Relaxed point defects in SrCaSi (Pnma)

Each is one defect in a periodic cell, named by the atoms that it adds and removes. Nearby atoms may have rearranged, and its site needn't be the most stable one. Unless it was free, the lattice is the bulk crystal's, which may come from another functional.

One Si vacancy (Ca16Si15Sr16, charge +1, atomic moments summing to 0.2 μB), relaxed in r2SCAN+rVV10:
47
Lattice="-8.0581 0 9.0621 -8.0581 0 -9.0621 -8.0581 -9.8401 0" pbc="T T T"
Ca -14.907 -8.611 -8.405
Sr -12.36 -6.035 -7.378
Sr -8.238 -1.212 -6.171
Si -13.887 -8.604 -5.543
Si -13.955 -3.7 -5.486
Ca -10.886 -3.681 -5.201
Ca -13.281 -1.236 -3.852
Ca -13.249 -6.162 -3.841
Ca -5.202 -1.216 -3.838
Si -10.202 -6.158 -3.59
Si -10.23 -1.225 -3.585
Sr -15.92 -8.61 -2.989
Sr -15.936 -3.736 -2.897
Sr -7.893 -3.629 -2.888
Sr -19.966 -8.603 -1.673
Sr -11.895 -8.607 -1.621
Sr -11.9 -3.651 -1.621
Si -14.25 -6.151 -0.96
Si -6.201 -1.211 -0.957
Si -6.164 -6.14 -0.944
Si -14.232 -1.227 -0.948
Ca -17.303 -6.219 -0.721
Ca -9.236 -6.142 -0.689
Ca -9.254 -1.122 -0.68
Ca -14.931 -8.609 0.64
Ca -14.949 -3.714 0.655
Ca -6.888 -3.665 0.655
Si -9.923 -8.616 0.95
Si -17.992 -3.753 0.937
Si -9.927 -3.648 0.95
Sr -12.265 -6.145 1.608
Sr -4.21 -1.238 1.612
Sr -12.362 -1.355 1.69
Sr -8.238 -6.151 2.891
Sr -16.213 -6.03 2.981
Sr -8.166 -1.349 2.987
Si -14.013 -8.603 3.554
Si -13.964 -3.667 3.574
Ca -18.907 -8.629 3.846
Ca -10.93 -8.604 3.829
Ca -10.895 -3.691 3.861
Ca -13.29 -6.143 5.211
Si -10.239 -6.163 5.469
Si -10.205 -1.24 5.493
Sr -15.95 -8.624 6.155
Sr -11.9 -3.715 7.431
Ca -9.238 -1.245 8.382

One interstitial Si atom (Ca16Si17Sr16, charge +4), loosely relaxed in r2SCAN+rVV10:
49
Lattice="-8.0581 0 9.0621 -8.0581 0 -9.0621 -8.0581 -9.8401 0" pbc="T T T"
Ca -14.739 -8.596 -8.245
Sr -12.244 -6.222 -7.341
Sr -8.085 -1.242 -5.9
Si -13.855 -3.609 -5.498
Si -13.911 -8.518 -5.38
Ca -10.753 -3.671 -5.19
Ca -5.161 -1.23 -3.855
Ca -13.329 -5.963 -3.847
Ca -13.193 -1.245 -3.787
Si -10.171 -6.111 -3.521
Si -10.168 -1.249 -3.494
Sr -15.898 -8.565 -2.856
Sr -7.815 -3.76 -2.857
Sr -16.051 -3.468 -2.708
Sr -12.022 -8.183 -1.78
Sr -19.833 -8.572 -1.588
Sr -11.792 -3.734 -1.581
Ca -2.919 -1.202 -1.099
Si -6.094 -6.209 -0.878
Si -14.166 -6.094 -0.873
Si -5.977 -1.225 -0.928
Si -14.248 -1.219 -0.843
Ca -17.159 -6.135 -0.655
Ca -9.107 -1.232 -0.659
Ca -9.079 -6.182 -0.637
Si -16.429 -1.228 0.067
Si -9.633 -9.065 0.723
Ca -14.839 -8.63 0.686
Ca -6.768 -3.69 0.679
Si -17.701 -3.243 0.663
Ca -14.739 -3.711 0.811
Si -17.907 -8.573 0.983
Si -9.836 -3.746 0.962
Sr -12.237 -6.098 1.727
Sr -12.018 -1.241 1.746
Sr -4.256 -1.234 1.859
Sr -8.154 -1.232 2.894
Sr -16.153 -6.301 3.023
Sr -8.11 -6.01 3.008
Si -13.858 -8.695 3.581
Si -13.905 -3.78 3.676
Ca -10.744 -8.654 3.879
Ca -18.912 -8.549 3.885
Ca -10.843 -3.764 3.868
Ca -13.302 -6.342 5.222
Si -10.22 -1.252 5.232
Si -10.165 -6.206 5.521
Sr -16.036 -8.843 6.339
Sr -12.005 -4.107 7.275

One interstitial Si atom (Ca16Si17Sr16, charge -2), loosely relaxed in r2SCAN+rVV10:
49
Lattice="-8.0581 0 9.0621 -8.0581 0 -9.0621 -8.0581 -9.8401 0" pbc="T T T"
Ca -14.914 -8.565 -8.344
Sr -12.263 -6.124 -7.361
Sr -8.166 -1.316 -6.225
Si -13.891 -8.578 -5.485
Si -13.862 -3.668 -5.491
Ca -10.847 -3.66 -5.191
Ca -13.294 -1.235 -3.848
Ca -5.25 -1.169 -3.839
Ca -13.097 -6.111 -3.698
Si -10.04 -6.132 -3.64
Si -10.188 -1.234 -3.524
Sr -16.024 -8.615 -3.02
Sr -16.006 -3.653 -3.039
Sr -7.883 -3.694 -2.838
Sr -20.024 -8.654 -1.613
Sr -11.805 -8.738 -1.57
Si -15.032 -6.137 -1.563
Sr -11.769 -3.474 -1.562
Si -6.198 -6.11 -0.9
Si -14.199 -1.217 -0.928
Si -6.145 -1.165 -0.912
Ca -17.68 -6.121 -0.748
Ca -9.571 -6.122 -0.598
Ca -9.147 -1.129 -0.618
Si -12.947 -6.09 -0.535
Ca -14.801 -8.311 0.519
Ca -14.807 -3.915 0.512
Ca -6.853 -3.677 0.729
Si -9.809 -8.707 1.045
Si -17.997 -8.579 0.984
Si -17.99 -3.68 0.987
Si -9.803 -3.544 1.068
Sr -12.256 -1.215 1.656
Sr -4.196 -1.189 1.651
Sr -11.956 -6.137 2.092
Sr -16.278 -6.121 2.83
Sr -8.173 -1.077 2.854
Sr -8.099 -6.131 3.052
Si -13.95 -8.603 3.605
Si -13.968 -3.641 3.621
Ca -10.877 -8.685 3.898
Ca -18.918 -8.577 3.873
Ca -10.904 -3.563 3.899
Ca -13.375 -6.135 5.274
Si -10.384 -6.123 5.347
Si -10.19 -1.174 5.53
Sr -15.951 -8.554 6.209
Sr -11.97 -3.582 7.451
Ca -9.15 -1.282 8.437

One interstitial Si atom (Ca16Si17Sr16, charge +3, atomic moments summing to 0.3 μB), loosely relaxed in r2SCAN+rVV10:
49
Lattice="-8.0581 0 9.0621 -8.0581 0 -9.0621 -8.0581 -9.8401 0" pbc="T T T"
Ca -14.753 -8.625 -8.229
Sr -12.244 -6.214 -7.341
Sr -8.105 -1.227 -5.918
Si -13.855 -3.619 -5.511
Si -13.891 -8.517 -5.371
Ca -10.761 -3.672 -5.189
Ca -5.168 -1.233 -3.858
Ca -13.327 -5.956 -3.842
Ca -13.189 -1.247 -3.82
Si -10.171 -6.106 -3.532
Si -10.174 -1.244 -3.484
Sr -15.899 -8.566 -2.868
Sr -7.833 -3.753 -2.862
Sr -16.061 -3.421 -2.667
Sr -12.028 -8.183 -1.778
Sr -19.855 -8.596 -1.574
Sr -11.802 -3.714 -1.573
Ca -2.868 -1.215 -1.095
Si -6.104 -6.226 -0.874
Si -14.168 -6.076 -0.867
Si -14.193 -1.229 -0.868
Si -5.974 -1.219 -0.934
Ca -9.097 -6.199 -0.654
Ca -17.161 -6.112 -0.652
Ca -9.1 -1.235 -0.658
Si -16.41 -1.234 0.059
Si -9.664 -9.039 0.723
Ca -14.824 -8.616 0.686
Ca -6.756 -3.694 0.676
Si -17.72 -3.274 0.683
Ca -14.753 -3.69 0.832
Si -17.892 -8.571 0.976
Si -9.822 -3.753 0.961
Sr -12.24 -6.108 1.725
Sr -12.029 -1.235 1.754
Sr -4.243 -1.239 1.836
Sr -8.145 -1.235 2.888
Sr -16.159 -6.289 3.023
Sr -8.101 -6.022 3.01
Si -13.852 -8.689 3.563
Si -13.895 -3.783 3.691
Ca -10.75 -8.65 3.875
Ca -18.891 -8.541 3.882
Ca -10.831 -3.765 3.868
Ca -13.314 -6.353 5.225
Si -10.225 -1.247 5.214
Si -10.172 -6.206 5.521
Sr -16.048 -8.892 6.388
Sr -12.024 -4.1 7.272

One interstitial Si atom (Ca16Si17Sr16, charge -1, atomic moments summing to 0.4 μB), loosely relaxed in r2SCAN+rVV10:
49
Lattice="-8.0581 0 9.0621 -8.0581 0 -9.0621 -8.0581 -9.8401 0" pbc="T T T"
Ca -14.921 -8.576 -8.349
Sr -12.276 -6.124 -7.373
Sr -8.173 -1.314 -6.201
Si -13.9 -8.579 -5.485
Si -13.894 -3.679 -5.469
Ca -10.87 -3.666 -5.191
Ca -13.309 -1.224 -3.851
Ca -5.252 -1.181 -3.855
Ca -13.146 -6.14 -3.762
Si -10.1 -6.131 -3.611
Si -10.193 -1.234 -3.529
Sr -16.017 -8.646 -3.011
Sr -16.006 -3.636 -2.999
Sr -7.883 -3.706 -2.834
Sr -11.798 -8.761 -1.598
Sr -20.023 -8.656 -1.61
Sr -11.768 -3.435 -1.575
Si -14.988 -6.138 -1.46
Si -6.204 -6.113 -0.9
Si -14.2 -1.211 -0.934
Si -6.138 -1.166 -0.925
Ca -17.674 -6.109 -0.749
Si -12.897 -6.068 -0.58
Ca -9.565 -6.123 -0.588
Ca -9.142 -1.137 -0.611
Ca -14.792 -3.872 0.526
Ca -14.785 -8.386 0.561
Ca -6.854 -3.668 0.723
Si -9.829 -8.704 1.043
Si -17.967 -8.561 0.976
Si -17.984 -3.677 0.99
Si -9.812 -3.547 1.061
Sr -12.258 -1.225 1.644
Sr -4.189 -1.198 1.649
Sr -11.975 -6.114 2.095
Sr -16.291 -6.114 2.856
Sr -8.175 -1.101 2.864
Sr -8.13 -6.123 2.97
Si -13.952 -8.584 3.597
Si -13.958 -3.654 3.605
Ca -10.872 -8.678 3.892
Ca -18.923 -8.58 3.864
Ca -10.885 -3.555 3.899
Ca -13.345 -6.129 5.283
Si -10.337 -6.118 5.352
Si -10.186 -1.172 5.528
Sr -15.945 -8.545 6.22
Sr -11.97 -3.581 7.45
Ca -9.147 -1.27 8.435

One interstitial Ca atom (Ca17Si16Sr16, charge +2), relaxed in r2SCAN+rVV10:
49
Lattice="-8.0581 0 9.0621 -8.0581 0 -9.0621 -8.0581 -9.8401 0" pbc="T T T"
Ca -14.963 -8.592 -8.401
Sr -12.279 -6.162 -7.448
Sr -8.168 -1.156 -6.154
Si -13.936 -8.568 -5.461
Si -13.936 -3.682 -5.441
Ca -10.837 -3.689 -5.347
Ca -13.305 -6.148 -3.825
Ca -13.304 -1.233 -3.82
Ca -5.187 -1.219 -3.845
Si -10.167 -6.108 -3.587
Si -10.168 -1.285 -3.588
Sr -15.931 -8.655 -2.9
Sr -15.913 -3.694 -2.891
Sr -7.828 -3.688 -2.93
Sr -11.705 -3.698 -2.067
Sr -19.977 -8.608 -1.61
Sr -11.916 -8.6 -1.613
Si -6.206 -6.169 -0.986
Si -6.204 -1.203 -0.979
Si -14.159 -6.009 -0.794
Si -14.164 -1.347 -0.784
Ca -17.369 -6.171 -0.724
Ca -9.278 -6.149 -0.656
Ca -9.28 -1.235 -0.648
Ca -14.955 -8.627 0.657
Ca -15.462 -3.694 0.703
Ca -6.797 -3.691 0.674
Ca -12.705 -3.676 0.791
Si -18.238 -3.702 0.853
Si -9.903 -8.672 0.972
Si -17.959 -8.567 0.975
Si -9.868 -3.705 0.955
Sr -4.223 -1.227 1.617
Sr -12.18 -6.6 1.776
Sr -12.198 -0.775 1.798
Sr -16.227 -6.222 2.905
Sr -8.208 -6.148 2.927
Sr -8.21 -1.23 2.919
Si -13.936 -3.676 3.483
Si -13.943 -8.645 3.594
Ca -10.816 -8.707 3.933
Ca -18.866 -8.513 3.935
Ca -10.847 -3.685 3.862
Ca -13.244 -6.165 5.208
Si -10.201 -6.189 5.462
Si -10.205 -1.206 5.466
Sr -15.924 -8.575 6.169
Sr -11.955 -3.69 7.384
Ca -9.312 -1.214 8.34

Si in place of one Sr atom (Ca16Si17Sr15, charge +2), relaxed in r2SCAN+rVV10:
48
Lattice="-8.0581 0 9.0621 -8.0581 0 -9.0621 -8.0581 -9.8401 0" pbc="T T T"
Ca -14.886 -8.61 -8.213
Sr -12.181 -5.997 -7.629
Sr -8.255 -1.522 -6.25
Si -14.036 -3.612 -5.558
Ca -11.014 -3.781 -5.316
Si -14.487 -8.602 -4.856
Ca -17.674 -8.602 -4.634
Ca -13.415 -6.062 -3.88
Ca -5.36 -1.314 -3.897
Ca -13.345 -1.222 -3.861
Si -10.358 -1.455 -3.71
Si -10.323 -6.185 -3.553
Sr -8.024 -3.791 -2.951
Sr -16.098 -3.589 -2.957
Si -14.811 -8.63 -2.375
Sr -20.166 -8.595 -1.717
Sr -11.845 -3.679 -1.717
Sr -11.713 -8.604 -1.622
Si -14.228 -6.503 -1.084
Si -6.163 -0.893 -1.101
Ca -17.277 -6.469 -1.03
Ca -9.222 -0.917 -1.017
Si -6.226 -6.102 -0.931
Si -14.294 -1.257 -0.942
Ca -9.255 -6.139 -0.619
Ca -14.886 -3.907 0.542
Ca -6.798 -3.469 0.566
Ca -15.114 -8.619 0.759
Si -17.925 -3.813 0.831
Si -9.855 -3.562 0.825
Si -18.249 -8.616 0.986
Si -9.799 -8.618 1.091
Sr -12.179 -1.374 1.413
Sr -12.138 -6.496 1.94
Sr -4.082 -0.893 1.942
Sr -8.255 -5.831 2.823
Sr -16.413 -6.179 2.879
Sr -8.363 -1.197 2.908
Si -14.049 -3.748 3.468
Si -14.143 -8.608 3.599
Ca -11.039 -3.6 3.737
Ca -19.111 -8.609 3.868
Ca -13.363 -6.147 5.187
Si -10.379 -5.92 5.354
Si -10.329 -1.202 5.513
Sr -16.015 -8.61 6.185
Sr -11.843 -3.695 7.335
Ca -9.254 -1.237 8.438

Si in place of one Sr atom (Ca16Si17Sr15, charge -2), relaxed in r2SCAN+rVV10:
48
Lattice="-8.0581 0 9.0621 -8.0581 0 -9.0621 -8.0581 -9.8401 0" pbc="T T T"
Ca -14.96 -8.559 -8.41
Sr -12.181 -6.17 -7.51
Sr -8.126 -1.057 -5.91
Si -13.794 -8.504 -5.736
Si -13.933 -3.648 -5.421
Ca -10.864 -3.722 -5.228
Ca -5.315 -1.03 -3.853
Ca -13.419 -6.242 -3.814
Ca -13.189 -1.201 -3.81
Si -10.215 -6.143 -3.533
Si -10.203 -1.304 -3.35
Sr -15.975 -3.57 -2.863
Sr -7.877 -3.62 -2.884
Si -7.948 -0.211 -2.763
Sr -19.94 -8.585 -1.582
Sr -11.857 -8.519 -1.611
Sr -11.927 -3.716 -1.575
Ca -17.034 -6.591 -1.154
Si -6.223 -6.148 -0.989
Si -6.339 -1.352 -1.018
Si -14.261 -1.185 -0.971
Si -14.095 -6.029 -0.834
Ca -9.253 -6.113 -0.641
Ca -9.391 -1.186 -0.452
Ca -14.995 -8.652 0.359
Ca -6.88 -3.747 0.735
Ca -14.978 -3.631 0.717
Si -18.027 -3.725 0.888
Si -9.961 -8.6 1.036
Si -9.91 -3.712 1.029
Si -17.972 -8.545 1.059
Sr -4.276 -1.199 1.568
Sr -12.247 -6.161 1.745
Sr -12.338 -1.12 1.656
Sr -16.301 -6.186 2.739
Sr -8.243 -6.167 3.023
Sr -8.191 -1.149 2.958
Si -13.902 -8.636 3.528
Si -14.01 -3.602 3.578
Ca -10.972 -3.55 3.835
Ca -18.958 -8.554 3.895
Ca -10.758 -8.592 4.026
Ca -13.362 -6.118 5.178
Si -10.392 -5.97 5.394
Si -10.237 -1.165 5.563
Sr -15.925 -8.589 6.144
Sr -11.904 -3.734 7.383
Ca -9.254 -1.194 8.484

Si in place of one Sr atom (Ca16Si17Sr15, charge -4), relaxed in r2SCAN+rVV10:
48
Lattice="-8.0581 0 9.0621 -8.0581 0 -9.0621 -8.0581 -9.8401 0" pbc="T T T"
Ca -14.918 -8.677 -8.428
Sr -12.232 -6.287 -7.445
Si -13.671 -8.734 -5.765
Sr -8.205 -0.907 -5.844
Si -14.023 -3.851 -5.455
Ca -10.981 -3.914 -5.186
Ca -13.394 -1.34 -3.855
Ca -5.195 -1.153 -3.816
Ca -13.763 -6.528 -3.696
Si -10.471 -1.486 -3.655
Si -10.172 -6.257 -3.5
Si -16.723 -7.563 -3.422
Sr -16.022 -3.851 -2.943
Sr -8.019 -3.676 -2.797
Sr -19.885 -8.517 -1.703
Sr -11.827 -8.621 -1.552
Sr -11.894 -3.702 -1.595
Ca -8.695 -0.224 -1.623
Si -14.269 -1.241 -0.978
Si -6.241 -6.191 -0.92
Ca -17.034 -6.343 -0.796
Si -5.961 -1.306 -0.842
Si -13.994 -6.002 -0.656
Ca -9.286 -6.195 -0.601
Ca -14.718 -8.602 0.674
Ca -6.893 -3.748 0.708
Ca -14.896 -3.591 0.809
Si -17.979 -3.831 0.944
Si -9.925 -8.703 1.035
Si -17.851 -8.619 0.965
Si -9.902 -3.745 1.005
Sr -12.054 -1.151 1.415
Sr -12.186 -6.081 1.816
Sr -4.089 -1.369 1.765
Sr -8.266 -1.244 2.669
Sr -16.281 -6.192 2.819
Sr -8.253 -6.285 2.948
Si -13.986 -8.65 3.616
Si -14.031 -3.632 3.73
Ca -10.964 -3.575 3.836
Ca -18.863 -8.64 3.874
Ca -10.891 -8.639 3.987
Ca -13.477 -6.158 5.236
Si -10.511 -6.008 5.471
Si -10.143 -1.242 5.509
Sr -15.96 -8.702 6.177
Sr -11.932 -3.776 7.448
Ca -9.253 -1.326 8.455

Si in place of one Sr atom (Ca16Si17Sr15, charge +1, atomic moments summing to 0.3 μB), relaxed in r2SCAN+rVV10:
48
Lattice="-8.0581 0 9.0621 -8.0581 0 -9.0621 -8.0581 -9.8401 0" pbc="T T T"
Ca -14.896 -8.608 -8.215
Sr -12.183 -6.009 -7.637
Sr -8.263 -1.519 -6.256
Si -14.046 -3.618 -5.547
Ca -11.031 -3.784 -5.313
Si -14.432 -8.608 -4.913
Ca -17.529 -8.605 -4.525
Ca -13.412 -6.077 -3.871
Ca -5.357 -1.303 -3.875
Ca -13.344 -1.219 -3.865
Si -10.361 -1.454 -3.716
Si -10.321 -6.189 -3.563
Sr -8.04 -3.796 -2.953
Sr -16.103 -3.583 -2.96
Si -14.947 -8.626 -2.373
Sr -20.153 -8.596 -1.722
Sr -11.838 -3.685 -1.708
Sr -11.77 -8.607 -1.628
Ca -17.234 -6.506 -1.058
Si -6.13 -0.932 -1.06
Si -14.192 -6.445 -1.047
Ca -9.179 -0.89 -1.043
Si -6.232 -6.1 -0.937
Si -14.3 -1.256 -0.944
Ca -9.263 -6.142 -0.626
Ca -14.898 -3.905 0.553
Ca -6.812 -3.466 0.569
Ca -15.099 -8.611 0.74
Si -17.937 -3.807 0.842
Si -9.86 -3.563 0.829
Si -18.248 -8.614 0.983
Si -9.8 -8.613 1.066
Sr -12.179 -1.363 1.412
Sr -12.126 -6.5 1.95
Sr -4.063 -0.887 1.947
Sr -8.259 -5.841 2.811
Sr -16.426 -6.186 2.866
Sr -8.365 -1.187 2.887
Si -14.05 -3.743 3.484
Si -14.166 -8.609 3.594
Ca -11.037 -3.597 3.738
Ca -19.146 -8.609 3.871
Ca -13.36 -6.151 5.186
Si -10.376 -5.925 5.345
Si -10.329 -1.204 5.499
Sr -16.043 -8.613 6.175
Sr -11.833 -3.695 7.346
Ca -9.269 -1.231 8.432

Si in place of one Sr atom (Ca16Si17Sr15, charge -1, atomic moments summing to 0.3 μB), relaxed in r2SCAN+rVV10:
48
Lattice="-8.0581 0 9.0621 -8.0581 0 -9.0621 -8.0581 -9.8401 0" pbc="T T T"
Ca -14.959 -8.553 -8.391
Sr -12.214 -6.148 -7.482
Sr -8.116 -1.107 -5.976
Si -13.823 -8.517 -5.679
Si -13.927 -3.622 -5.439
Ca -10.866 -3.713 -5.227
Ca -5.261 -1.089 -3.889
Ca -13.409 -6.218 -3.808
Ca -13.196 -1.189 -3.798
Si -10.227 -6.134 -3.545
Si -10.185 -1.289 -3.348
Sr -7.867 -3.736 -2.891
Sr -15.966 -3.567 -2.87
Si -7.905 -0.505 -2.9
Sr -19.952 -8.54 -1.557
Sr -11.895 -8.519 -1.618
Sr -11.921 -3.725 -1.567
Ca -17.106 -6.392 -0.998
Si -6.226 -6.129 -0.987
Si -6.402 -1.284 -1.049
Si -14.255 -1.175 -0.964
Si -14.113 -6.029 -0.845
Ca -9.276 -6.119 -0.631
Ca -9.402 -1.179 -0.454
Ca -14.979 -8.595 0.46
Ca -6.911 -3.727 0.727
Ca -14.964 -3.642 0.709
Si -18.026 -3.727 0.892
Si -9.963 -8.608 1.02
Si -17.977 -8.523 1.037
Si -9.916 -3.701 1.028
Sr -4.268 -1.172 1.547
Sr -12.319 -1.129 1.641
Sr -12.244 -6.161 1.722
Sr -16.308 -6.155 2.792
Sr -8.237 -6.172 3.032
Sr -8.216 -1.153 2.956
Si -13.894 -8.64 3.533
Si -13.987 -3.632 3.568
Ca -10.948 -3.575 3.843
Ca -18.952 -8.548 3.872
Ca -10.733 -8.586 4.005
Ca -13.326 -6.13 5.173
Si -10.361 -5.989 5.429
Si -10.231 -1.158 5.552
Sr -15.935 -8.578 6.152
Sr -11.889 -3.724 7.368
Ca -9.259 -1.199 8.465

Si in place of one Sr atom (Ca16Si17Sr15, charge -3, atomic moments summing to 0.3 μB), relaxed in r2SCAN+rVV10:
48
Lattice="-8.0581 0 9.0621 -8.0581 0 -9.0621 -8.0581 -9.8401 0" pbc="T T T"
Ca -14.95 -8.681 -8.423
Sr -12.264 -6.276 -7.437
Sr -8.205 -1.163 -6.021
Si -13.766 -8.731 -5.744
Si -14.006 -3.817 -5.473
Ca -10.983 -3.897 -5.2
Ca -13.367 -1.319 -3.858
Ca -5.257 -1.157 -3.829
Ca -13.634 -6.462 -3.744
Si -10.402 -1.456 -3.686
Si -10.227 -6.256 -3.504
Si -16.571 -7.374 -3.302
Sr -15.994 -3.851 -2.941
Sr -8.004 -3.702 -2.784
Sr -19.927 -8.545 -1.668
Sr -11.862 -8.652 -1.562
Sr -11.87 -3.687 -1.598
Ca -8.667 -0.194 -1.635
Si -14.266 -1.247 -0.98
Si -6.247 -6.185 -0.919
Si -5.976 -1.304 -0.846
Ca -17.12 -6.284 -0.664
Si -14.036 -6.045 -0.722
Ca -9.297 -6.21 -0.603
Ca -14.759 -8.608 0.69
Ca -6.914 -3.723 0.693
Ca -14.866 -3.639 0.764
Si -9.934 -8.708 1.029
Si -17.88 -8.627 0.986
Si -17.957 -3.792 0.97
Si -9.93 -3.765 1.008
Sr -12.075 -1.163 1.432
Sr -12.19 -6.15 1.786
Sr -4.113 -1.323 1.762
Sr -8.28 -1.261 2.695
Sr -16.282 -6.181 2.89
Sr -8.211 -6.238 2.929
Si -13.935 -8.635 3.619
Si -14.034 -3.675 3.709
Ca -10.979 -3.594 3.831
Ca -18.921 -8.65 3.875
Ca -10.784 -8.646 4.011
Ca -13.434 -6.171 5.255
Si -10.476 -6.019 5.52
Si -10.178 -1.253 5.495
Sr -15.961 -8.699 6.151
Sr -11.933 -3.737 7.466
Ca -9.255 -1.329 8.412

Si in place of one Sr atom (Ca16Si17Sr15, charge -5, atomic moments summing to 0.3 μB), relaxed in r2SCAN+rVV10:
48
Lattice="-8.0581 0 9.0621 -8.0581 0 -9.0621 -8.0581 -9.8401 0" pbc="T T T"
Ca -14.996 -8.606 -8.373
Sr -12.207 -6.337 -7.591
Sr -8.243 -1.136 -5.924
Si -13.775 -8.599 -5.646
Si -14.095 -3.778 -5.383
Ca -11.046 -3.888 -5.198
Ca -18.626 -8.598 -4.833
Si -15.517 -8.626 -3.877
Ca -13.432 -1.267 -3.849
Ca -13.456 -6.298 -3.698
Ca -5.395 -1.065 -3.713
Si -10.543 -1.509 -3.615
Si -10.241 -6.237 -3.519
Sr -16.096 -3.56 -2.864
Sr -8.026 -3.801 -2.842
Sr -20.135 -8.632 -1.557
Sr -11.965 -8.613 -1.577
Ca -8.627 -0.507 -1.587
Ca -16.768 -6.769 -1.459
Sr -11.908 -3.596 -1.539
Si -6.331 -6.163 -0.974
Si -14.378 -1.218 -0.972
Si -13.971 -5.979 -0.67
Si -5.913 -1.388 -0.666
Ca -9.376 -6.17 -0.558
Ca -14.702 -8.611 0.679
Si -17.812 -8.611 0.84
Ca -6.908 -3.784 0.755
Ca -14.963 -3.602 0.758
Si -18.006 -3.743 0.998
Si -9.942 -3.68 1.03
Si -9.992 -8.624 1.095
Sr -12.223 -1.06 1.501
Sr -12.168 -6.134 1.868
Sr -4.114 -1.263 1.874
Sr -8.28 -1.233 2.619
Sr -16.317 -6.147 2.654
Sr -8.231 -6.247 3.151
Si -13.979 -8.594 3.632
Si -14.107 -3.588 3.692
Ca -18.865 -8.608 3.842
Ca -11.059 -3.498 3.862
Ca -13.422 -6.109 5.231
Si -10.53 -5.86 5.457
Si -10.243 -1.153 5.537
Sr -16.02 -8.613 6.16
Sr -11.917 -3.76 7.512
Ca -9.371 -1.216 8.506

Si in place of one Ca atom (Ca15Si17Sr16, charge -2), relaxed in r2SCAN+rVV10:
48
Lattice="-8.0581 0 9.0621 -8.0581 0 -9.0621 -8.0581 -9.8401 0" pbc="T T T"
Sr -12.439 -6.542 -7.429
Sr -8.156 -0.87 -6.327
Si -13.962 -3.705 -5.485
Ca -10.877 -3.709 -5.313
Si -13.835 -8.606 -5.147
Ca -13.27 -1.267 -3.877
Ca -13.277 -6.09 -3.799
Ca -5.219 -1.298 -3.799
Si -10.199 -1.242 -3.6
Si -10.185 -6.105 -3.542
Sr -16.024 -3.708 -2.911
Sr -7.961 -3.677 -2.913
Sr -15.959 -8.617 -2.831
Sr -19.955 -8.606 -1.597
Sr -12.042 -8.616 -1.647
Sr -11.842 -3.693 -1.614
Si -14.229 -1.044 -0.993
Si -6.166 -6.32 -0.948
Si -14.289 -6.085 -0.899
Si -6.231 -1.304 -0.92
Ca -9.163 -6.408 -0.628
Ca -17.323 -6.13 -0.636
Ca -9.275 -1.253 -0.631
Si -22.729 -8.597 0.074
Ca -14.821 -8.617 0.732
Ca -6.867 -3.775 0.706
Ca -14.893 -3.598 0.692
Si -9.872 -3.797 0.883
Si -17.904 -3.599 0.894
Si -17.928 -8.619 1.003
Si -10.393 -8.626 1.026
Sr -12.266 -6.136 1.61
Sr -4.207 -1.256 1.6
Sr -12.483 -0.814 1.621
Sr -8.109 -6.566 2.708
Sr -16.267 -6.13 2.896
Sr -8.23 -1.237 2.906
Si -13.965 -3.67 3.571
Si -14.049 -8.6 3.658
Ca -10.878 -3.678 3.745
Ca -11.036 -8.606 3.903
Ca -18.873 -8.61 3.996
Ca -13.273 -6.103 5.201
Si -10.199 -6.151 5.461
Si -10.196 -1.288 5.526
Sr -15.915 -8.615 6.16
Sr -11.831 -3.687 7.461
Ca -9.154 -0.976 8.43

Si in place of one Ca atom (Ca15Si17Sr16, charge -4), loosely relaxed in r2SCAN+rVV10:
48
Lattice="-8.0581 0 9.0621 -8.0581 0 -9.0621 -8.0581 -9.8401 0" pbc="T T T"
Sr -12.772 -6.879 -7.602
Sr -8.137 -0.888 -6.225
Si -13.99 -3.751 -5.493
Ca -10.901 -3.793 -5.371
Si -13.868 -8.605 -5.085
Ca -13.194 -1.308 -4.021
Ca -13.269 -6.09 -3.789
Ca -5.206 -1.278 -3.758
Si -10.182 -1.255 -3.617
Si -10.168 -6.114 -3.503
Sr -7.904 -3.694 -2.914
Sr -15.953 -8.587 -2.764
Sr -15.981 -3.676 -2.83
Sr -20.195 -8.724 -1.563
Sr -12.004 -8.557 -1.624
Sr -11.834 -3.685 -1.646
Si -14.105 -1.449 -1.245
Si -6.148 -5.884 -1.147
Si -14.345 -6.126 -0.898
Si -6.234 -1.184 -0.878
Ca -9.085 -6.318 -0.584
Ca -17.42 -6.136 -0.6
Ca -9.277 -1.233 -0.645
Si -22.752 -9.447 0.203
Ca -6.823 -3.693 0.697
Ca -14.928 -3.587 0.669
Ca -14.843 -8.582 0.754
Si -9.87 -3.738 0.929
Si -17.905 -3.563 0.901
Si -17.988 -8.633 1.003
Si -10.345 -8.536 1.046
Sr -12.27 -6.062 1.59
Sr -4.157 -1.173 1.579
Sr -12.441 -1.064 1.635
Sr -8.214 -6.356 2.863
Sr -16.276 -6.136 2.925
Sr -8.234 -1.195 2.94
Si -13.922 -3.647 3.533
Si -14.03 -8.574 3.669
Ca -10.852 -3.638 3.816
Ca -11.007 -8.571 3.928
Ca -18.888 -8.587 3.985
Ca -13.225 -6.056 5.197
Si -10.174 -6.111 5.472
Si -10.186 -1.239 5.55
Sr -15.784 -8.599 6.323
Sr -11.848 -3.651 7.502
Ca -9.081 -0.991 8.482
